Relaxed structures from a DFT study of interstitial H in amorphous Ga-Zn oxide (Ga:Zn = 1:1)

They can include metastable forms and reference structures, such as a clean host or a free molecule. Learned potentials proposed many of the starting structures, and made any amorphous part.

A periodic cell (Ga36HO90Zn36, charge -1), relaxed in r2SCAN:
163
Lattice="12.5286 0 0 0 12.5286 0 0 0 12.5286" pbc="T T T"
O 1.336 12.273 0.035
Zn 9.136 4.636 0.16
O 8.568 10.347 0.154
O 7.472 0.857 0.348
O 2.303 2.524 0.267
Zn 9.184 12.175 0.264
O 4.378 0.516 0.449
O 1.533 8.697 0.45
Ga 11.831 3.034 0.506
Ga 2.858 7.32 0.505
O 9.995 2.957 0.633
O 3.446 5.33 0.596
O 4.353 8.482 0.774
O 0.071 4.754 0.96
O 5.671 3.694 1.132
O 11.923 10.528 1.142
O 11.465 7.494 1.25
Ga 6.884 6.491 1.44
O 7.97 7.941 1.558
Ga 0.137 8.893 1.619
Zn 0.124 12.358 1.589
Zn 6.595 2.111 1.702
Ga 7.82 9.758 1.716
O 8.401 5.415 1.81
O 12.389 1.928 1.86
Zn 9.722 7.179 2.048
O 9.671 0.027 2.133
Ga 4.33 4.592 2.149
O 2.074 6.872 2.23
Ga 4.352 9.648 2.18
O 6.093 10.294 2.157
H 9.462 0.963 2.276
Zn 1.763 2.272 2.337
Zn 4.18 0.209 2.412
Ga 1.23 5.263 2.397
O 3.246 11.038 2.423
O 5.462 6.233 2.566
O 2.555 4.05 2.758
O 6.005 0.701 2.953
O 7.918 2.602 3.079
O 8.696 10.144 3.27
O 3.085 1.402 3.418
Zn 11.194 2.665 3.393
Ga 8.538 4.297 3.373
O 0.67 9.085 3.406
O 0.56 12.218 3.446
O 10.326 4.316 3.636
O 5.072 3.76 3.716
Zn 1.811 10.826 3.718
Zn 6.457 11.371 3.717
O 10.301 7.513 3.849
O 4.007 8.677 3.773
Ga 9.611 11.757 3.862
Ga 5.379 7.452 3.952
Zn 2.081 7.79 3.955
O 0.464 5.378 4.087
O 10.565 0.983 4.442
Ga 7.049 1.524 4.37
O 0.348 2.495 4.483
Zn 8.745 8.556 4.48
Zn 11.557 8.981 4.485
Ga 3.929 2.523 4.567
Zn 11.133 5.879 4.637
O 6.811 8.302 4.605
O 7.952 12.363 4.635
O 7.621 5.242 4.689
Ga 12.411 0.713 4.76
O 10.728 10.675 4.869
Ga 5.854 4.815 4.993
Ga 1.162 4.001 5.15
O 4.719 6.278 5.21
O 5.358 1.656 5.449
O 5.566 11.159 5.432
Zn 4.218 9.793 5.542
O 2.463 10.557 5.515
O 2.88 3.57 5.622
O 7.854 2.388 5.883
O 2.211 7.567 5.882
Zn 9.584 1.582 6.093
O 11.926 7.932 6.139
Zn 4.658 0.022 6.388
Zn 8.556 5.829 6.387
O 8.926 7.857 6.38
O 0.041 0.02 6.463
O 10.464 5.49 6.469
Zn 7.453 11.653 6.463
O 5.622 4.038 6.607
Zn 6.839 8.166 6.551
Ga 3.747 6.947 6.669
Zn 10.904 11.18 6.708
Ga 1.643 11.531 6.841
O 2.887 0.48 6.863
O 0.786 4.492 6.893
Ga 6.391 2.363 7.019
O 4.721 8.498 6.982
O 10.866 2.578 7.125
Ga 0.965 8.322 7.056
O 9.299 12.368 7.064
Ga 11.528 4.268 7.336
Ga 10.509 7.966 7.319
O 6.931 6.375 7.449
O 0.49 10.103 7.407
Zn 2.74 4.054 7.517
O 7.124 9.911 7.495
O 6.383 0.516 7.601
Zn 11.987 1.279 7.931
O 3.816 5.675 7.988
O 10.293 9.78 7.955
Ga 5.68 5.104 8.134
O 3.793 2.607 8.411
Ga 2.497 1.254 8.537
Zn 5.385 9.333 8.591
Ga 8.6 9.829 8.607
O 0.965 2.226 8.71
O 1.377 7.711 8.714
O 6.479 3.22 8.777
O 4.787 11.192 8.786
O 1.747 11.891 8.795
Zn 9.329 0.297 8.922
O 10.938 7.323 8.992
Zn 12.466 10.959 9.116
O 11.692 4.455 9.207
O 8.909 5.246 9.171
Ga 6.351 12.124 9.236
O 11.319 0.012 9.251
Zn 7.704 6.776 9.324
Zn 8.282 3.493 9.608
O 8.045 11.392 9.588
Ga 5.016 2.415 9.757
Ga 10.535 5.756 9.842
Ga 3.267 11.505 9.775
O 6.017 5.716 9.857
O 8.297 8.523 9.869
Ga 0.447 3.405 10.025
Zn 1.968 6.356 9.95
Zn 12.424 8.219 9.973
O 9.25 1.842 10.075
O 3.267 0.812 10.336
O 6.013 0.996 10.411
O 5.609 8.592 10.351
O 1.923 4.406 10.462
O 12.294 9.987 10.763
Ga 5.116 6.921 10.903
Zn 10.979 0.827 11.014
O 3.001 10.288 11.014
O 4.62 3.586 11.112
O 0.366 6.717 11.098
Zn 7.515 9.782 11.137
O 3.329 7.03 11.188
O 12.147 2.416 11.335
O 5.996 10.987 11.482
O 7.74 3.764 11.577
O 10.369 5.712 11.696
Zn 4.613 9.635 11.734
Zn 8.708 2.045 11.934
Ga 2.963 4.006 11.935
Ga 6.066 4.356 11.97
Zn 1.378 10.374 12.019
Zn 11.113 10.926 11.973
Ga 5.936 0.155 12.108
Ga 2.724 0.851 12.16
O 6.197 6.198 12.305
Ga 11.943 6.253 12.517

A periodic cell (Ga36HO90Zn36, charge -1), relaxed in HSE06:
163
Lattice="12.5286 0 0 0 12.5286 0 0 0 12.5286" pbc="T T T"
O 1.347 12.275 0.045
Zn 9.137 4.639 0.154
O 8.579 10.335 0.168
O 7.46 0.863 0.334
O 2.319 2.523 0.251
Zn 9.162 12.176 0.291
O 4.379 0.517 0.441
Ga 11.829 3.043 0.509
Ga 2.865 7.324 0.513
O 1.535 8.687 0.454
O 9.998 2.961 0.618
O 3.45 5.329 0.593
O 4.347 8.49 0.778
O 0.07 4.763 0.965
O 5.663 3.687 1.132
O 11.938 10.518 1.132
O 11.468 7.498 1.248
Ga 6.888 6.49 1.433
O 7.973 7.935 1.556
Ga 0.143 8.889 1.619
Zn 0.123 12.356 1.586
Zn 6.589 2.102 1.707
Ga 7.822 9.748 1.722
O 8.396 5.412 1.805
O 12.395 1.945 1.859
Zn 9.727 7.188 2.048
Ga 4.333 4.601 2.142
O 9.659 0.029 2.153
O 2.078 6.866 2.232
Ga 4.361 9.645 2.186
O 6.101 10.277 2.17
H 9.446 0.958 2.301
Zn 1.782 2.285 2.297
Zn 4.179 0.208 2.402
Ga 1.233 5.263 2.4
O 3.264 11.031 2.439
O 5.469 6.24 2.558
O 2.562 4.056 2.743
O 6.003 0.693 2.959
O 7.904 2.603 3.083
O 8.692 10.141 3.272
O 3.089 1.415 3.398
Zn 11.201 2.659 3.402
Ga 8.532 4.293 3.364
O 0.673 9.083 3.403
O 0.554 12.216 3.446
O 10.316 4.305 3.619
O 5.069 3.777 3.712
Zn 1.815 10.834 3.721
Zn 6.458 11.369 3.722
O 10.306 7.51 3.849
O 4.02 8.671 3.773
Ga 5.386 7.446 3.949
Ga 9.604 11.75 3.872
Zn 2.09 7.799 3.952
O 0.462 5.352 4.082
O 10.564 0.973 4.449
Ga 7.048 1.518 4.37
O 0.333 2.482 4.506
Ga 3.93 2.535 4.542
Zn 8.752 8.552 4.483
Zn 11.567 8.975 4.492
Zn 11.127 5.859 4.624
O 6.819 8.284 4.602
O 7.95 12.36 4.638
O 7.622 5.229 4.686
Ga 12.405 0.702 4.76
O 10.716 10.664 4.873
Ga 5.858 4.813 4.994
Ga 1.156 3.984 5.151
O 4.73 6.279 5.206
O 5.354 1.672 5.436
O 5.555 11.166 5.431
Zn 4.215 9.794 5.542
O 2.466 10.572 5.521
O 2.878 3.567 5.602
O 7.849 2.375 5.883
O 2.215 7.575 5.886
Zn 9.585 1.581 6.102
O 11.928 7.945 6.156
Zn 4.648 0.043 6.367
Zn 8.568 5.832 6.377
O 8.937 7.855 6.385
O 0.037 0.01 6.461
O 10.471 5.464 6.454
Zn 6.843 8.163 6.546
Zn 7.44 11.662 6.466
O 5.631 4.042 6.607
Ga 3.753 6.952 6.657
Zn 10.882 11.189 6.706
Ga 1.64 11.531 6.848
O 2.882 0.478 6.88
O 0.787 4.466 6.891
Ga 6.389 2.367 7.01
O 4.724 8.495 6.979
O 10.861 2.575 7.144
Ga 0.97 8.323 7.065
O 9.285 12.372 7.073
Ga 11.531 4.26 7.337
Ga 10.511 7.987 7.325
O 6.943 6.376 7.448
O 0.506 10.1 7.421
Zn 2.763 4.052 7.495
O 7.121 9.908 7.491
O 6.36 0.524 7.594
Zn 12 1.277 7.926
O 3.83 5.676 7.962
O 10.278 9.79 7.956
Ga 5.686 5.119 8.124
O 3.789 2.607 8.422
Ga 2.498 1.254 8.548
Zn 5.383 9.334 8.589
Ga 8.586 9.832 8.605
O 0.966 2.218 8.73
O 1.374 7.704 8.715
O 6.484 3.219 8.767
O 4.787 11.186 8.806
O 1.75 11.891 8.796
Zn 9.333 0.284 8.939
O 10.926 7.329 8.991
Zn 12.477 10.971 9.126
O 11.318 0.014 9.248
O 11.702 4.465 9.204
O 8.921 5.248 9.186
Ga 6.338 12.134 9.222
Zn 7.711 6.77 9.327
Zn 8.283 3.496 9.607
O 8.022 11.394 9.578
Ga 5.028 2.431 9.749
O 6.012 5.725 9.846
Ga 10.546 5.761 9.844
Ga 3.262 11.504 9.776
O 8.284 8.533 9.865
Ga 0.454 3.416 10.024
Zn 1.962 6.368 9.974
Zn 12.419 8.214 9.968
O 9.246 1.841 10.081
O 3.257 0.801 10.336
O 5.597 8.585 10.349
O 5.993 0.991 10.403
O 1.925 4.412 10.469
O 12.293 9.983 10.76
Ga 5.116 6.918 10.901
Zn 10.995 0.854 11.004
O 2.996 10.3 11.021
O 4.628 3.59 11.108
O 0.349 6.714 11.098
Zn 7.523 9.795 11.143
O 3.335 7.028 11.2
O 12.155 2.441 11.339
O 5.999 10.979 11.51
O 7.733 3.776 11.575
O 10.372 5.719 11.696
Zn 4.606 9.63 11.723
Zn 8.692 2.061 11.931
Ga 2.972 4.009 11.93
Ga 6.062 4.354 11.982
Zn 1.37 10.371 12.023
Zn 11.093 10.894 11.973
Ga 5.93 0.153 12.097
Ga 2.728 0.847 12.154
O 6.195 6.193 12.303
Ga 11.941 6.254 12.521

A periodic cell (Ga36O90Zn36), relaxed in r2SCAN:
162
Lattice="12.5286 0 0 0 12.5286 0 0 0 12.5286" pbc="T T T"
O 8.799 10.385 0.133
O 1.17 12.374 0.132
Zn 9.146 4.618 0.159
O 2.297 2.59 0.285
O 1.495 8.576 0.338
O 7.401 0.854 0.406
O 4.297 0.552 0.479
O 10.04 2.914 0.463
Ga 11.874 3.108 0.54
Ga 2.882 7.311 0.516
O 3.431 5.378 0.608
O 4.349 8.473 0.814
O 0.061 4.835 1.001
Zn 8.822 12.244 0.957
O 5.635 3.748 1.137
O 12.052 10.369 1.077
O 11.413 7.566 1.166
Ga 6.896 6.491 1.434
O 8.029 7.919 1.408
Zn 12.304 12.343 1.643
Ga 0.262 8.764 1.673
Ga 7.845 9.692 1.674
Zn 6.469 2.171 1.774
O 8.408 5.409 1.811
O 12.392 2.029 1.905
Zn 9.733 7.116 2.061
O 10.258 12.382 2.066
Ga 4.316 4.65 2.17
Ga 4.382 9.647 2.203
O 6.148 10.242 2.173
Zn 1.759 2.291 2.34
O 2.034 6.918 2.268
Zn 4.152 0.214 2.443
Ga 1.225 5.287 2.445
O 3.275 11.027 2.476
O 5.488 6.273 2.579
O 2.565 4.084 2.778
O 6 0.677 2.957
O 7.849 2.637 3.084
O 8.732 10.185 3.176
O 3.068 1.426 3.443
Zn 11.142 2.603 3.392
Ga 8.527 4.299 3.39
O 0.719 9.078 3.446
O 0.525 12.213 3.447
O 10.319 4.293 3.6
O 5.07 3.799 3.722
Zn 1.807 10.863 3.739
Zn 6.519 11.34 3.712
O 10.319 7.508 3.837
O 4.045 8.691 3.811
Ga 9.747 11.797 3.784
Ga 5.439 7.487 3.976
Zn 2.137 7.797 4.011
O 0.461 5.385 4.131
Ga 7.07 1.504 4.37
O 10.586 0.963 4.504
Zn 8.829 8.665 4.493
Zn 11.602 8.959 4.495
O 0.315 2.513 4.552
Ga 3.922 2.568 4.561
Zn 11.117 5.849 4.621
O 6.88 8.351 4.594
O 8.018 12.359 4.566
O 7.628 5.268 4.698
Ga 12.451 0.727 4.774
O 10.643 10.585 4.897
Ga 5.868 4.832 5.007
Ga 1.148 4.009 5.198
O 4.761 6.314 5.228
O 5.348 1.687 5.443
O 5.583 11.193 5.424
Zn 4.212 9.838 5.546
O 2.884 3.601 5.639
O 2.432 10.554 5.562
O 7.85 2.359 5.895
O 2.217 7.577 5.929
Zn 9.579 1.561 6.121
O 11.934 7.95 6.168
Zn 4.623 0.058 6.337
O 10.449 5.457 6.435
Zn 8.569 5.88 6.379
O 8.95 7.911 6.379
Zn 7.459 11.66 6.422
O 0.034 -0.001 6.474
Zn 6.866 8.209 6.544
O 5.647 4.066 6.632
Ga 3.775 6.982 6.678
Zn 10.89 11.168 6.7
Ga 1.618 11.502 6.922
O 2.879 0.431 6.954
Ga 6.381 2.372 7.02
O 0.776 4.468 6.95
O 4.743 8.537 6.978
Ga 0.965 8.359 7.083
O 9.268 12.347 7.09
O 10.812 2.559 7.216
Ga 11.495 4.256 7.332
Ga 10.515 8.033 7.337
Zn 2.805 4.075 7.526
O 6.964 6.424 7.466
O 7.11 9.945 7.525
O 0.423 10.121 7.481
O 6.344 0.512 7.58
Zn 12.039 1.271 7.868
O 3.847 5.712 7.996
O 10.278 9.829 8.015
Ga 5.706 5.155 8.138
O 3.799 2.596 8.429
Ga 2.49 1.257 8.599
Zn 5.364 9.353 8.599
Ga 8.576 9.846 8.64
O 0.949 2.225 8.763
O 6.487 3.186 8.797
O 1.405 7.804 8.753
O 1.666 11.883 8.879
Zn 9.291 0.237 8.953
O 10.925 7.342 8.981
O 4.75 11.178 8.958
O 11.656 4.432 9.203
O 8.941 5.263 9.2
Zn 12.36 10.965 9.238
Ga 6.315 12.155 9.196
O 11.268 0.085 9.311
Zn 7.757 6.798 9.341
Zn 8.25 3.547 9.626
O 7.974 11.396 9.653
Ga 5.017 2.411 9.781
Ga 0.588 3.602 9.942
O 6.054 5.739 9.863
Ga 10.578 5.787 9.872
O 8.311 8.554 9.931
Ga 3.18 11.518 9.876
Zn 2.03 6.453 9.951
Zn 12.416 8.225 9.979
O 9.209 1.834 10.11
O 3.211 0.839 10.393
O 2.09 4.497 10.385
O 5.599 8.66 10.38
O 5.98 0.952 10.457
Zn 11.112 1.591 10.473
O 12.037 9.922 10.842
Ga 5.156 6.961 10.899
O 0.267 6.581 10.963
O 4.64 3.59 11.125
Zn 7.455 9.813 11.143
O 3.376 7.086 11.187
O 2.883 10.417 11.218
O 12.336 2.676 11.342
O 7.722 3.755 11.591
O 10.333 5.753 11.72
Zn 4.51 9.637 11.758
O 6.027 10.89 11.833
Ga 2.994 4.034 11.941
Zn 8.612 2.025 11.967
Ga 6.063 4.384 11.974
Ga 5.834 0.123 12.149
Zn 1.154 10.451 12.14
Ga 2.602 0.87 12.217
O 6.198 6.214 12.306
Zn 10.711 10.028 12.294
Ga 11.94 6.279 12.495
